Relaxed surfaces of AcSi2 (I41/amd)

Miller indices refer to the conventional cell with roughly a = 4.5 Å, c = 14.3 Å. A slab's termination, or an adsorbate's site, needn't be the most stable one. Unless it was free, the lattice is the bulk crystal's, which may come from another functional.

A (105) slab (10 Ac and 20 Si atoms), relaxed in r2SCAN:
30
Lattice="4.5497 0 0 -2.2748 13.3279 0 0 0 26.2445" pbc="T T F"
Si 1.138 8.732 7.92
Ac 3.413 6.117 8.127
Si 1.137 3.635 8.311
Si 1.138 1.124 8.458
Ac 1.138 11.902 8.617
Si -1.137 9.422 8.811
Si 1.138 4.923 10.285
Ac 3.412 2.394 10.406
Si -1.137 13.308 10.588
Si -1.138 10.719 10.795
Ac 1.137 8.124 11.069
Si 3.412 5.571 11.236
Si 1.137 1.119 12.664
Ac 1.137 11.913 12.8
Si -1.138 9.412 12.966
Si -1.137 6.751 13.279
Ac 1.138 4.25 13.444
Si 3.412 1.716 13.58
Si -1.137 10.592 15.009
Ac 1.137 8.039 15.175
Si 3.413 5.444 15.449
Si 3.411 2.856 15.657
Ac 1.137 0.442 15.838
Si 1.137 11.24 15.96
Si -1.138 6.741 17.434
Ac 1.137 4.261 17.628
Si 3.411 1.711 17.787
Si 1.138 12.528 17.934
Ac -1.139 10.046 18.118
Si 1.137 7.431 18.325

A (103) slab (10 Ac and 20 Si atoms), relaxed in r2SCAN:
30
Lattice="4.5497 0 0 -2.2748 9.7382 0 0 0 31.1924" pbc="T T F"
Si 1.137 6.623 8.079
Ac 3.411 4.436 8.657
Si 3.411 1.294 8.785
Si 1.137 2.159 9.435
Ac -1.138 8.553 9.402
Si 1.136 6.2 10.339
Si 1.138 3.83 11.119
Ac 3.412 1.396 11.936
Si 1.137 7.891 11.982
Si -1.138 8.723 12.725
Ac -1.138 5.473 12.769
Si 1.135 3.126 13.497
Si 1.138 0.675 14.361
Si 1.138 4.721 15.219
Ac 1.137 7.968 15.219
Ac 3.412 2.289 15.974
Si -1.138 5.536 15.973
Si -1.138 9.583 16.831
Si -1.135 7.132 17.696
Ac 1.138 4.784 18.423
Si 1.138 1.534 18.467
Si 3.413 2.366 19.21
Ac 1.138 8.861 19.256
Si -1.138 6.427 20.073
Si 3.413 4.057 20.853
Ac 1.138 1.704 21.79
Si -1.137 8.098 21.758
Si 1.139 8.963 22.407
Ac 1.138 5.821 22.536
Si 3.413 3.634 23.113
